Relaxed structures from a DFT study of Ca on Al's site at the I2 stacking fault on (0001) in AlN (P63mc)

They can include metastable forms and reference structures, such as a clean host or a free molecule. Learned potentials proposed many of the starting structures, and made any amorphous part.

A guest at one site (Al119CaN120, charge -1), relaxed in r2SCAN:
240
Lattice="9.3213 -5.3817 0 0 10.7633 0 -1.5536 -0.8969 24.9637" pbc="T T T"
N 4.662 -2.69 1.856
N 7.77 -2.691 1.855
N 0.001 0.001 1.856
N 3.108 0.001 1.855
N 6.214 0 1.854
N 1.555 2.691 1.855
N 4.66 2.69 1.853
N 7.768 2.691 1.856
N 0.002 5.382 1.856
N 3.107 5.382 1.854
N 6.215 5.381 1.856
N 1.554 8.074 1.855
Al 6.216 -3.587 2.451
Al 1.555 -0.896 2.454
Al 4.661 -0.896 2.454
Al 7.769 -0.897 2.45
Al 0.001 1.794 2.454
Al 3.108 1.794 2.454
Al 6.213 1.794 2.451
Al 1.555 4.485 2.453
Al 4.661 4.484 2.451
Al 7.769 4.485 2.453
Al 0.001 7.177 2.451
Al 3.107 7.176 2.45
N 6.217 -3.588 4.34
N 1.554 -0.896 4.345
N 4.662 -0.897 4.345
N 7.769 -0.898 4.34
N 0.001 1.794 4.345
N 3.107 1.794 4.344
N 6.213 1.794 4.34
N 1.554 4.485 4.345
N 4.66 4.483 4.34
N 7.768 4.485 4.344
N 0.002 7.177 4.34
N 3.107 7.177 4.34
Al 4.662 -2.694 4.941
Al 7.769 -2.691 4.946
Al 0.001 0 4.947
Al 3.108 0 4.947
Al 6.218 0.001 4.941
Al 1.554 2.691 4.947
Al 4.661 2.691 4.947
Al 7.767 2.688 4.941
Al -0.001 5.384 4.941
Al 3.11 5.384 4.941
Al 6.212 5.382 4.941
Al 1.554 8.073 4.946
N 4.665 -2.698 6.826
N 7.77 -2.691 6.836
N -0.002 -0.001 6.836
N 3.111 -0.001 6.836
N 6.223 0.001 6.826
N 1.554 2.694 6.836
N 4.66 2.69 6.836
N 7.765 2.684 6.826
N -0.004 5.389 6.826
N 3.112 5.389 6.826
N 6.207 5.382 6.826
N 1.554 8.075 6.836
Al 6.218 -3.592 7.442
Al 1.554 -0.894 7.446
Al 4.674 -0.904 7.421
Al 7.773 -0.897 7.442
Al 0.003 1.793 7.446
Al 3.106 1.793 7.446
Al 6.212 1.79 7.442
Al 1.554 4.5 7.421
Al 4.656 4.485 7.442
Al 7.756 4.478 7.421
Al -0.001 7.18 7.442
Al 3.11 7.18 7.442
N 6.226 -3.599 9.333
N 1.554 -0.889 9.333
N 4.7 -0.919 9.29
N 7.784 -0.9 9.333
N 0.007 1.79 9.333
N 3.101 1.79 9.334
N 6.204 1.783 9.333
N 1.554 4.529 9.29
N 4.646 4.481 9.333
N 7.73 4.463 9.29
N -0.004 7.191 9.333
N 3.112 7.191 9.333
Al 4.678 -2.693 9.938
Al 7.781 -2.698 9.943
Al -0.043 -0.025 9.919
Al 3.151 -0.025 9.919
Al 6.225 -0.013 9.938
Al 1.554 2.741 9.919
Al 4.649 2.684 9.943
Al 7.752 2.689 9.938
Al 0.007 5.398 9.938
Al 3.102 5.398 9.938
Al 6.204 5.369 9.938
Al 1.554 8.087 9.943
N 4.702 -2.725 11.844
N -0.232 -0.134 11.753
N 3.341 -0.134 11.753
N 6.265 -0.017 11.844
N 7.728 2.657 11.844
N 1.554 2.96 11.753
N -0.009 5.434 11.844
N 3.118 5.434 11.844
N 6.165 5.364 11.844
N 7.778 -2.696 11.851
N 4.651 2.685 11.851
N 1.554 8.084 11.851
Al 7.722 -4.51 12.439
Al 3.153 -1.821 12.439
Al 4.708 0.872 12.439
Al -0.001 3.641 12.439
Al 3.109 3.641 12.439
Al -0.044 8.942 12.439
Al 6.227 -1.801 12.454
Ca 1.554 0.897 12.497
Al 7.768 0.897 12.459
Al 6.203 3.581 12.454
Al 1.554 6.293 12.454
Al 4.661 6.279 12.459
N 7.767 -4.48 14.371
N 3.105 -1.797 14.371
N 6.211 -1.792 14.373
N 4.663 0.902 14.371
N 7.769 0.897 14.376
N -0.004 3.587 14.371
N 3.113 3.587 14.371
N 6.219 3.59 14.373
N 1.554 6.275 14.373
N 4.661 6.279 14.376
N 0.004 8.966 14.371
N 1.554 0.897 14.738
Al 6.214 -3.586 14.973
Al 1.554 -0.919 15.04
Al 4.654 -0.892 14.97
Al 7.767 -0.896 14.973
Al -0.019 1.806 15.04
Al 3.128 1.806 15.04
Al 6.216 1.796 14.973
Al 1.554 4.476 14.97
Al 4.663 4.485 14.973
Al 7.776 4.489 14.97
Al 0.001 7.174 14.973
Al 3.107 7.174 14.973
N 6.208 -3.586 16.876
N 1.554 -0.947 16.935
N 4.659 -0.895 16.878
N 7.764 -0.892 16.876
N -0.042 1.819 16.935
N 3.151 1.819 16.935
N 6.222 1.796 16.876
N 1.554 4.482 16.878
N 4.666 4.49 16.877
N 7.771 4.486 16.878
N -0.001 7.169 16.876
N 3.11 7.169 16.877
Al 1.554 0.897 17.387
Al 7.753 -4.485 17.482
Al 3.116 -1.806 17.482
Al 6.214 -1.793 17.462
Al 4.677 0.897 17.482
Al 7.769 0.897 17.463
Al -0.006 3.601 17.482
Al 3.115 3.601 17.482
Al 6.216 3.589 17.462
Al 1.554 6.278 17.462
Al 4.661 6.279 17.463
Al -0.007 8.957 17.482
N 1.554 0.897 19.335
N 7.759 -4.49 19.378
N 3.117 -1.799 19.378
N 6.217 -1.795 19.364
N 4.671 0.892 19.378
N 7.769 0.897 19.365
N 0.001 3.599 19.378
N 3.108 3.599 19.378
N 6.213 3.587 19.364
N 1.554 6.282 19.364
N 4.661 6.279 19.365
N -0.009 8.964 19.378
Al 1.554 -0.89 19.932
Al 0.006 1.791 19.932
Al 3.102 1.791 19.932
Al 6.213 -3.587 19.956
Al 4.666 -0.899 19.959
Al 7.767 -0.895 19.956
Al 6.217 1.795 19.956
Al 1.554 4.49 19.959
Al 4.663 4.487 19.956
Al 7.764 4.482 19.959
Al 0 7.173 19.956
Al 3.109 7.173 19.956
N 1.554 -0.896 21.84
N 0.001 1.794 21.84
N 3.107 1.794 21.84
N 6.213 -3.586 21.853
N 4.663 -0.898 21.855
N 7.766 -0.896 21.853
N 6.217 1.796 21.853
N 1.554 4.487 21.855
N 4.664 4.486 21.853
N 7.767 4.484 21.854
N 0.001 7.173 21.853
N 3.108 7.173 21.853
Al 7.771 -4.483 22.434
Al 3.105 -1.793 22.434
Al 6.215 -1.793 22.443
Al 1.554 0.897 22.43
Al 4.659 0.899 22.434
Al 7.769 0.897 22.442
Al 0 3.585 22.434
Al 3.108 3.586 22.434
Al 6.215 3.588 22.443
Al 1.554 6.278 22.443
Al 4.661 6.279 22.442
Al 0.003 8.971 22.434
N 7.769 -4.484 24.332
N 3.107 -1.793 24.332
N 6.215 -1.794 24.337
N 1.554 0.897 24.329
N 4.661 0.898 24.332
N 7.768 0.897 24.337
N 0 3.587 24.332
N 3.108 3.587 24.332
N 6.215 3.588 24.337
N 1.554 6.279 24.337
N 4.661 6.279 24.337
N 0.002 8.97 24.332
Al 3.108 -3.586 24.927
Al 6.216 -3.588 24.926
Al -1.552 -0.896 24.926
Al 1.554 -0.896 24.925
Al 4.66 -0.896 24.925
Al 0.001 1.794 24.925
Al 3.107 1.793 24.924
Al 6.214 1.794 24.927
Al -1.552 4.484 24.927
Al 1.554 4.484 24.925
Al 4.661 4.484 24.927
Al 0.001 7.177 24.926

A guest at one site (Al119CaN120, charge -1), relaxed in r2SCAN:
240
Lattice="9.3213 -5.3817 0 0 10.7633 0 -1.5536 -0.8969 24.9637" pbc="T T T"
N 4.661 -2.691 1.847
N 6.214 0 1.848
N 4.661 2.691 1.846
N 0 5.381 1.847
N 3.107 5.381 1.848
N 7.77 -2.692 1.855
N 0 0 1.856
N 3.105 -0.002 1.855
N 1.551 2.69 1.855
N 7.767 2.693 1.855
N 6.216 5.38 1.855
N 1.554 8.075 1.855
Al 6.213 -3.587 2.45
Al 1.551 -0.895 2.464
Al 4.662 -0.899 2.451
Al 7.769 -0.895 2.451
Al 0 1.79 2.464
Al 3.109 1.795 2.45
Al 6.212 1.793 2.451
Al 1.553 4.487 2.451
Al 4.659 4.483 2.451
Al 7.771 4.486 2.464
Al 0 7.173 2.45
Al 3.109 7.175 2.451
N 6.21 -3.585 4.333
N 4.664 -0.9 4.336
N 7.769 -0.893 4.336
N 3.112 1.797 4.333
N 6.21 1.792 4.336
N 1.553 4.489 4.336
N 4.658 4.482 4.336
N 0 7.17 4.333
N 3.112 7.174 4.336
N 1.55 -0.895 4.357
N 0 1.79 4.357
N 7.772 4.487 4.357
Al 7.76 -2.686 4.938
Al 3.116 0.005 4.939
Al 6.214 0 4.947
Al 1.562 2.696 4.938
Al 7.768 2.681 4.938
Al 3.107 5.382 4.947
Al 6.206 5.386 4.938
Al 1.554 8.062 4.938
Al 4.66 -2.69 4.951
Al 0 0 4.992
Al 4.662 2.692 4.951
Al 0 5.38 4.951
N 4.657 -2.688 6.841
N 7.746 -2.675 6.813
N 3.132 0.012 6.813
N 6.215 0 6.831
N 1.576 2.706 6.813
N 4.665 2.693 6.841
N 7.766 2.664 6.813
N 0 5.377 6.841
N 3.107 5.382 6.831
N 6.19 5.393 6.813
N 1.556 8.045 6.813
N 0 0 6.907
Al 6.216 -3.588 7.44
Al 1.608 -0.928 7.429
Al 4.668 -0.896 7.449
Al 7.764 -0.891 7.449
Al 3.107 1.793 7.44
Al 6.212 1.787 7.449
Al 0 1.856 7.429
Al 1.558 4.49 7.449
Al 4.654 4.486 7.449
Al 7.714 4.454 7.429
Al 0 7.177 7.44
Al 3.11 7.169 7.449
N 1.815 -1.048 9.245
N 0 2.095 9.245
N 7.507 4.334 9.245
N 6.225 -3.594 9.339
N 4.716 -0.91 9.343
N 7.752 -0.843 9.343
N 3.097 1.788 9.339
N 6.176 1.753 9.343
N 1.57 4.539 9.343
N 4.606 4.472 9.343
N 3.146 7.135 9.343
N 0 7.188 9.339
Al 4.671 -2.696 9.933
Al 7.761 -2.635 9.929
Ca 0 0 9.888
Al 3.159 -0.022 9.929
Al 1.561 2.747 9.929
Al 4.651 2.685 9.933
Al 7.723 2.657 9.929
Al 0 5.393 9.933
Al 6.163 5.36 9.929
Al 1.599 8.039 9.929
Al 6.215 0 9.954
Al 3.107 5.382 9.954
N 4.657 -2.689 11.853
N 7.76 -2.69 11.858
N 3.112 0.006 11.858
N 6.214 0 11.869
N 1.561 2.691 11.858
N 4.665 2.693 11.853
N 7.771 2.684 11.858
N 0 5.377 11.853
N 3.107 5.382 11.869
N 6.21 5.388 11.858
N 1.55 8.065 11.858
N 0 0 12.126
Al 7.764 -4.482 12.508
Al 3.1 -1.79 12.451
Al 6.21 -1.796 12.461
Al 1.558 0.899 12.508
Al 4.661 0.901 12.461
Al 7.771 0.894 12.461
Al 0 3.579 12.451
Al 3.112 3.586 12.461
Al 6.222 3.592 12.451
Al 1.55 6.275 12.461
Al 4.66 6.283 12.461
Al 0 8.965 12.508
N 7.743 -4.471 14.428
N 3.103 -1.792 14.372
N 6.206 -1.792 14.378
N 1.578 0.911 14.428
N 4.666 0.902 14.378
N 7.77 0.889 14.378
N 0 3.583 14.372
N 3.115 3.589 14.378
N 6.218 3.59 14.372
N 1.551 6.271 14.378
N 4.655 6.284 14.378
N 0 8.941 14.427
Al 6.199 -3.58 14.993
Al 1.55 -0.895 14.983
Al 4.655 -0.892 14.972
Al 7.766 -0.904 14.971
Al 0 1.79 14.983
Al 3.122 1.802 14.993
Al 6.221 1.795 14.971
Al 1.555 4.478 14.972
Al 4.665 4.489 14.971
Al 7.771 4.486 14.982
Al 0 7.158 14.993
Al 3.1 7.177 14.971
N 6.204 -3.582 16.889
N 1.555 -0.898 16.884
N 4.658 -0.895 16.874
N 7.766 -0.9 16.874
N 0 1.796 16.884
N 3.117 1.799 16.889
N 6.217 1.794 16.874
N 1.555 4.481 16.874
N 4.662 4.487 16.874
N 7.766 4.483 16.884
N 0 7.164 16.889
N 3.104 7.176 16.874
Al 7.764 -4.483 17.459
Al 3.107 -1.794 17.463
Al 6.211 -1.791 17.465
Al 1.556 0.898 17.459
Al 4.665 0.898 17.465
Al 7.766 0.892 17.465
Al 0 3.587 17.463
Al 3.11 3.591 17.465
Al 6.214 3.587 17.463
Al 1.555 6.274 17.465
Al 4.656 6.279 17.465
Al 0 8.965 17.459
N 7.766 -4.485 19.359
N 3.108 -1.795 19.361
N 6.214 -1.792 19.362
N 1.554 0.897 19.359
N 4.662 0.896 19.362
N 7.766 0.895 19.362
N 0 3.589 19.361
N 3.107 3.589 19.362
N 6.212 3.587 19.361
N 1.555 6.277 19.362
N 4.658 6.278 19.362
N 0 8.968 19.359
Al 6.214 -3.588 19.947
Al 1.553 -0.897 19.946
Al 0 1.793 19.946
Al 3.107 1.794 19.947
Al 7.768 4.484 19.946
Al 0 7.175 19.947
Al 4.66 -0.897 19.951
Al 7.767 -0.897 19.951
Al 6.214 1.794 19.951
Al 1.553 4.484 19.951
Al 4.661 4.485 19.951
Al 3.107 7.175 19.951
N 6.214 -3.588 21.843
N 1.553 -0.897 21.842
N 4.66 -0.897 21.845
N 7.768 -0.897 21.846
N 0 1.793 21.842
N 3.107 1.794 21.844
N 6.214 1.794 21.845
N 1.553 4.484 21.845
N 4.661 4.484 21.845
N 7.767 4.484 21.842
N 0 7.175 21.843
N 3.107 7.175 21.846
Al 7.768 -4.486 22.436
Al 3.106 -1.793 22.436
Al 6.214 -1.795 22.437
Al 1.553 0.896 22.436
Al 4.661 0.897 22.437
Al 7.768 0.897 22.438
Al 0 3.586 22.436
Al 3.108 3.588 22.437
Al 6.215 3.588 22.438
Al 1.552 6.278 22.437
Al 4.661 6.278 22.438
Al -0.001 8.969 22.436
N 7.768 -4.486 24.329
N 3.106 -1.793 24.328
N 6.214 -1.795 24.328
N 1.553 0.896 24.329
N 4.662 0.897 24.328
N 7.768 0.898 24.33
N 0 3.586 24.328
N 3.108 3.588 24.328
N 6.215 3.588 24.33
N 1.552 6.279 24.328
N 4.662 6.278 24.33
N -0.001 8.97 24.329
Al 6.216 -3.589 24.928
Al 1.552 -0.898 24.928
Al 4.661 -0.897 24.924
Al 7.768 -0.898 24.923
Al -0.001 1.793 24.928
Al 3.107 1.794 24.923
Al 6.214 1.795 24.928
Al 1.553 4.484 24.924
Al 4.662 4.484 24.928
Al 7.768 4.485 24.929
Al 0 7.177 24.928
Al 3.107 7.175 24.923

A guest at one site (Al119CaN120, charge -1), relaxed in r2SCAN:
240
Lattice="9.3213 -5.3817 0 0 10.7633 0 -1.5536 -0.8969 24.9637" pbc="T T T"
N 4.661 -2.691 1.865
N 7.768 -2.691 1.864
N 0 0 1.865
N 3.107 0.001 1.86
N 6.215 0.001 1.86
N 1.555 2.69 1.86
N 4.661 2.691 1.857
N 7.768 2.69 1.86
N 0 5.382 1.865
N 3.108 5.382 1.86
N 6.214 5.381 1.86
N 1.554 8.073 1.864
Al 6.215 -3.589 2.455
Al 1.555 -0.896 2.456
Al 4.661 -0.896 2.453
Al 7.768 -0.897 2.456
Al 0.001 1.794 2.456
Al 3.108 1.794 2.452
Al 6.214 1.794 2.453
Al 1.555 4.484 2.453
Al 4.661 4.484 2.453
Al 7.767 4.484 2.454
Al 0 7.176 2.455
Al 3.108 7.175 2.456
N 6.215 -3.588 4.347
N 1.554 -0.897 4.348
N 4.662 -0.896 4.347
N 7.768 -0.897 4.349
N 0.001 1.794 4.348
N 3.108 1.794 4.346
N 6.214 1.794 4.347
N 1.555 4.485 4.347
N 4.661 4.485 4.347
N 7.767 4.484 4.348
N 0 7.176 4.347
N 3.108 7.176 4.349
Al 4.662 -2.69 4.944
Al 7.768 -2.692 4.945
Al 0 0 4.946
Al 3.108 0.001 4.944
Al 6.215 0 4.946
Al 1.555 2.691 4.944
Al 4.661 2.691 4.944
Al 7.768 2.69 4.945
Al 0.001 5.382 4.944
Al 3.108 5.382 4.946
Al 6.214 5.382 4.945
Al 1.553 8.073 4.945
N 4.664 -2.69 6.834
N 7.768 -2.693 6.835
N -0.002 -0.001 6.837
N 3.108 0 6.834
N 6.217 -0.001 6.837
N 1.554 2.691 6.834
N 4.661 2.691 6.834
N 7.769 2.688 6.834
N 0.003 5.383 6.834
N 3.108 5.384 6.837
N 6.213 5.383 6.834
N 1.552 8.073 6.835
Al 6.215 -3.588 7.442
Al 1.554 -0.897 7.436
Al 4.661 -0.897 7.437
Al 7.773 -0.9 7.434
Al 0.001 1.794 7.436
Al 3.108 1.794 7.437
Al 6.214 1.794 7.437
Al 1.554 4.484 7.437
Al 4.661 4.484 7.437
Al 7.763 4.482 7.434
Al 0 7.176 7.442
Al 3.108 7.181 7.434
N 6.215 -3.588 9.335
N 1.553 -0.894 9.323
N 4.662 -0.894 9.323
N 7.782 -0.905 9.319
N 0.002 1.792 9.323
N 3.108 1.794 9.324
N 6.213 1.792 9.324
N 1.557 4.484 9.323
N 4.659 4.484 9.323
N 7.755 4.477 9.319
N 0.001 7.176 9.335
N 3.108 7.191 9.319
Al 4.661 -2.683 9.938
Al 7.775 -2.695 9.938
Al -0.013 -0.008 9.913
Al 3.108 0.003 9.934
Al 6.228 -0.008 9.914
Al 1.556 2.69 9.934
Al 4.659 2.69 9.934
Al 7.762 2.687 9.938
Al 0.007 5.378 9.938
Al 3.108 5.397 9.914
Al 6.208 5.378 9.938
Al 1.554 8.08 9.938
N 4.664 -2.674 11.841
N 7.781 -2.702 11.841
N -0.038 -0.022 11.792
N 3.108 0.007 11.832
N 6.254 -0.022 11.792
N 1.56 2.687 11.832
N 4.655 2.687 11.832
N 7.756 2.68 11.841
N 0.017 5.376 11.841
N 3.108 5.426 11.792
N 6.199 5.376 11.841
N 1.551 8.089 11.841
Al 1.51 0.872 12.429
Al 4.705 0.872 12.429
Al 3.108 3.638 12.429
Al 7.758 -4.499 12.454
Al 3.108 -1.776 12.463
Al 6.232 -1.796 12.454
Al 7.779 0.883 12.454
Al 0.016 3.579 12.463
Al 6.2 3.579 12.463
Al 1.561 6.295 12.454
Al 4.654 6.295 12.454
Al -0.017 8.968 12.454
N 1.319 0.761 14.259
N 4.897 0.761 14.259
N 3.108 3.86 14.259
N 7.717 -4.505 14.36
N 3.108 -1.776 14.372
N 6.258 -1.829 14.36
N 7.82 0.877 14.36
N 0.016 3.579 14.372
N 6.199 3.579 14.372
N 1.546 6.333 14.36
N 4.67 6.333 14.36
N -0.043 8.935 14.36
Al 6.215 -3.588 14.974
Al 1.503 -0.92 14.953
Al 4.713 -0.92 14.953
Al 7.785 -0.907 14.969
Al -0.045 1.761 14.953
Ca 3.108 1.794 14.989
Al 6.26 1.761 14.953
Al 1.56 4.541 14.953
Al 4.655 4.541 14.953
Al 7.752 4.475 14.969
Al 0.001 7.176 14.974
Al 3.108 7.195 14.969
N 6.215 -3.588 16.878
N 1.547 -0.895 16.872
N 4.669 -0.895 16.872
N 7.774 -0.9 16.875
N -0.001 1.787 16.872
N 6.217 1.787 16.872
N 1.56 4.49 16.872
N 4.656 4.49 16.872
N 7.763 4.482 16.875
N 0.001 7.176 16.878
N 3.108 7.181 16.875
N 3.108 1.794 17.217
Al 7.766 -4.487 17.464
Al 3.108 -1.783 17.455
Al 6.218 -1.795 17.464
Al 1.536 0.887 17.53
Al 4.679 0.887 17.53
Al 7.771 0.894 17.464
Al 0.01 3.582 17.455
Al 3.108 3.608 17.53
Al 6.205 3.582 17.455
Al 1.555 6.282 17.464
Al 4.66 6.282 17.464
Al -0.003 8.969 17.464
N 7.762 -4.487 19.367
N 3.108 -1.79 19.366
N 6.22 -1.799 19.367
N 1.514 0.874 19.424
N 4.702 0.874 19.424
N 7.775 0.895 19.367
N 0.004 3.586 19.366
N 3.108 3.634 19.424
N 6.212 3.586 19.366
N 1.553 6.285 19.367
N 4.663 6.285 19.367
N -0.004 8.965 19.367
Al 3.108 1.794 19.886
Al 6.215 -3.588 19.954
Al 1.548 -0.91 19.972
Al 4.668 -0.91 19.972
Al 7.771 -0.898 19.952
Al -0.014 1.795 19.972
Al 6.229 1.795 19.972
Al 1.546 4.497 19.972
Al 4.669 4.497 19.972
Al 7.766 4.483 19.952
Al 0.001 7.176 19.954
Al 3.108 7.178 19.952
N 3.108 1.794 21.83
N 6.215 -3.588 21.856
N 1.554 -0.907 21.868
N 4.661 -0.908 21.868
N 7.767 -0.896 21.855
N -0.009 1.799 21.868
N 6.224 1.799 21.868
N 1.545 4.49 21.868
N 4.67 4.49 21.868
N 7.77 4.486 21.855
N 0.001 7.176 21.856
N 3.108 7.174 21.855
Al 7.766 -4.486 22.447
Al 3.108 -1.799 22.45
Al 6.217 -1.796 22.447
Al 1.559 0.9 22.425
Al 4.656 0.9 22.425
Al 7.771 0.896 22.447
Al -0.004 3.59 22.45
Al 3.108 3.582 22.425
Al 6.219 3.59 22.45
Al 1.554 6.281 22.447
Al 4.662 6.281 22.447
Al -0.001 8.968 22.447
N 7.766 -4.486 24.344
N 3.108 -1.796 24.346
N 6.217 -1.795 24.344
N 1.555 0.897 24.332
N 4.661 0.897 24.332
N 7.77 0.895 24.344
N -0.001 3.589 24.346
N 3.108 3.587 24.332
N 6.216 3.589 24.346
N 1.555 6.281 24.344
N 4.661 6.281 24.344
N -0.002 8.969 24.344
Al 6.215 -3.588 24.934
Al 1.554 -0.895 24.926
Al 4.662 -0.895 24.926
Al 7.769 -0.897 24.935
Al 0.002 1.792 24.926
Al 3.108 1.794 24.922
Al 6.213 1.793 24.926
Al 1.556 4.484 24.926
Al 4.659 4.484 24.926
Al 7.768 4.484 24.935
Al 0.001 7.176 24.934
Al 3.108 7.176 24.935

A guest at one site (Al119CaN120, charge -1), relaxed in r2SCAN:
240
Lattice="9.3213 -5.3817 0 0 10.7633 0 -1.5536 -0.8969 24.9637" pbc="T T T"
N 4.66 -2.696 1.845
N 7.764 -2.688 1.844
N -0.005 -0.004 1.841
N 6.22 -0.004 1.841
N 7.772 2.694 1.844
N -0.005 5.383 1.845
N 3.107 5.387 1.841
N 6.219 5.383 1.844
N 1.555 8.067 1.845
N 3.107 0.003 1.864
N 1.557 2.688 1.864
N 4.658 2.688 1.864
Al 1.545 -0.903 2.446
Al 4.67 -0.903 2.446
Al -0.009 1.788 2.446
Al 6.224 1.788 2.446
Al 1.554 4.495 2.446
Al 4.661 4.495 2.446
Al 6.214 -3.588 2.456
Al 7.769 -0.898 2.46
Al 3.107 1.793 2.498
Al 7.767 4.483 2.46
Al 0 7.175 2.456
Al 3.107 7.176 2.46
N 6.214 -3.588 4.34
N 1.53 -0.914 4.32
N 4.684 -0.914 4.32
N -0.025 1.781 4.32
N 6.24 1.781 4.32
N 1.552 4.512 4.32
N 4.663 4.512 4.32
N 0 7.175 4.34
N 7.771 -0.899 4.351
N 3.107 1.793 4.411
N 7.765 4.482 4.351
N 3.107 7.179 4.351
Al 3.107 -0.063 4.933
Al 1.5 2.721 4.933
Al 4.715 2.721 4.933
Al 4.665 -2.697 4.958
Al 7.761 -2.692 4.958
Al 0.002 0.001 4.951
Al 6.212 0.001 4.951
Al 7.775 2.69 4.958
Al -0.003 5.387 4.958
Al 3.107 5.378 4.951
Al 6.217 5.387 4.958
Al 1.55 8.066 4.958
N 3.107 -0.303 6.746
N 1.292 2.841 6.746
N 4.923 2.841 6.746
N 4.676 -2.747 6.851
N 7.712 -2.677 6.851
N 0.015 0.008 6.852
N 6.2 0.008 6.852
N 7.824 2.705 6.851
N -0.04 5.422 6.851
N 3.107 5.364 6.852
N 6.255 5.422 6.851
N 1.539 8.016 6.851
Al 1.554 -0.956 7.437
Al 4.661 -0.956 7.437
Al 7.755 -0.89 7.441
Al -0.05 1.823 7.437
Ca 3.107 1.793 7.378
Al 6.265 1.823 7.437
Al 1.503 4.513 7.437
Al 4.712 4.513 7.437
Al 7.781 4.491 7.441
Al 3.107 7.16 7.441
Al 6.214 -3.588 7.462
Al 0 7.175 7.462
N 7.763 -0.895 9.348
N 7.773 4.487 9.348
N 3.107 7.169 9.348
N 6.214 -3.588 9.364
N 1.557 -0.905 9.352
N 4.658 -0.905 9.352
N -0.004 1.8 9.352
N 6.219 1.8 9.352
N 1.546 4.485 9.352
N 4.669 4.485 9.352
N 0 7.175 9.364
N 3.107 1.793 9.605
Al 4.657 -2.695 9.944
Al 7.767 -2.686 9.944
Al 0.009 0.004 9.931
Al 6.206 0.004 9.931
Al 7.769 2.695 9.944
Al -0.005 5.38 9.944
Al 3.107 5.371 9.931
Al 6.22 5.38 9.944
Al 1.558 8.068 9.944
Al 3.107 -0.004 9.99
Al 1.551 2.692 9.99
Al 4.664 2.692 9.99
N 4.658 -2.699 11.861
N 7.763 -2.686 11.861
N 0.006 0.002 11.854
N 3.107 -0.028 11.908
N 6.209 0.002 11.854
N 1.53 2.704 11.908
N 4.685 2.704 11.908
N 7.773 2.696 11.861
N -0.007 5.383 11.861
N 3.107 5.375 11.854
N 6.222 5.383 11.861
N 1.556 8.064 11.861
Al 7.774 -4.481 12.454
Al 3.107 -1.811 12.476
Al 6.208 -1.792 12.454
Al 1.557 0.898 12.467
Al 4.657 0.898 12.468
Al 7.762 0.901 12.454
Al -0.014 3.595 12.476
Al 3.107 3.583 12.468
Al 6.228 3.595 12.476
Al 1.553 6.271 12.454
Al 4.662 6.271 12.454
Al 0.007 8.972 12.454
N 7.771 -4.483 14.37
N 3.107 -1.805 14.387
N 6.211 -1.793 14.37
N 1.553 0.896 14.383
N 4.662 0.896 14.384
N 7.765 0.899 14.37
N -0.009 3.592 14.387
N 3.107 3.588 14.384
N 6.224 3.592 14.387
N 1.553 6.274 14.37
N 4.662 6.274 14.37
N 0.004 8.97 14.37
Al 6.215 -3.588 14.967
Al 1.556 -0.899 14.974
Al 4.659 -0.899 14.974
Al 7.761 -0.894 14.975
Al 0 1.796 14.974
Al 3.107 1.793 14.976
Al 6.215 1.796 14.974
Al 1.552 4.483 14.974
Al 4.663 4.483 14.974
Al 7.775 4.488 14.975
Al 0 7.175 14.967
Al 3.107 7.167 14.975
N 6.215 -3.588 16.866
N 1.554 -0.899 16.871
N 4.661 -0.899 16.871
N 7.765 -0.896 16.871
N 0 1.794 16.871
N 3.107 1.793 16.873
N 6.215 1.794 16.872
N 1.553 4.484 16.871
N 4.662 4.484 16.872
N 7.772 4.486 16.871
N 0 7.175 16.866
N 3.107 7.171 16.871
Al 7.768 -4.484 17.459
Al 3.107 -1.797 17.457
Al 6.213 -1.795 17.459
Al 1.553 0.896 17.458
Al 4.661 0.896 17.458
Al 7.768 0.897 17.459
Al -0.001 3.588 17.457
Al 3.107 3.587 17.458
Al 6.217 3.588 17.457
Al 1.553 6.277 17.459
Al 4.662 6.277 17.459
Al 0.002 8.968 17.459
N 7.768 -4.485 19.353
N 3.107 -1.795 19.352
N 6.214 -1.795 19.354
N 1.554 0.896 19.353
N 4.661 0.896 19.353
N 7.769 0.897 19.353
N 0 3.587 19.352
N 3.107 3.587 19.353
N 6.215 3.588 19.353
N 1.553 6.278 19.354
N 4.662 6.278 19.353
N 0.001 8.968 19.353
Al 6.215 -3.589 19.946
Al 1.554 -0.898 19.946
Al 4.66 -0.898 19.946
Al 7.769 -0.898 19.945
Al 0.001 1.793 19.946
Al 3.107 1.793 19.946
Al 6.214 1.793 19.945
Al 1.554 4.483 19.946
Al 4.661 4.484 19.945
Al 7.769 4.484 19.946
Al 0 7.175 19.946
Al 3.108 7.175 19.945
N 6.215 -3.589 21.837
N 1.554 -0.897 21.838
N 4.66 -0.897 21.838
N 7.769 -0.898 21.837
N 0.001 1.793 21.838
N 3.107 1.793 21.838
N 6.214 1.793 21.836
N 1.554 4.483 21.838
N 4.66 4.484 21.836
N 7.769 4.485 21.839
N 0 7.176 21.837
N 3.108 7.176 21.837
Al 7.769 -4.485 22.437
Al 3.106 -1.794 22.437
Al 6.215 -1.795 22.432
Al 1.554 0.896 22.438
Al 4.66 0.897 22.437
Al 7.768 0.896 22.433
Al 0 3.586 22.437
Al 3.108 3.586 22.437
Al 6.214 3.587 22.432
Al 1.554 6.278 22.432
Al 4.661 6.278 22.433
Al 0.002 8.969 22.437
N 7.77 -4.484 24.327
N 3.105 -1.794 24.327
N 6.215 -1.795 24.319
N 1.554 0.896 24.328
N 4.659 0.898 24.327
N 7.768 0.896 24.321
N 0 3.585 24.327
N 3.108 3.585 24.327
N 6.214 3.587 24.318
N 1.554 6.278 24.319
N 4.661 6.278 24.321
N 0.003 8.969 24.327
Al 6.213 -3.587 24.924
Al 1.554 -0.894 24.936
Al 4.663 -0.899 24.922
Al 7.766 -0.897 24.924
Al 0.003 1.792 24.936
Al 3.105 1.792 24.936
Al 6.216 1.795 24.924
Al 1.554 4.486 24.922
Al 4.663 4.484 24.924
Al 7.766 4.483 24.922
Al 0.001 7.173 24.924
Al 3.107 7.173 24.924
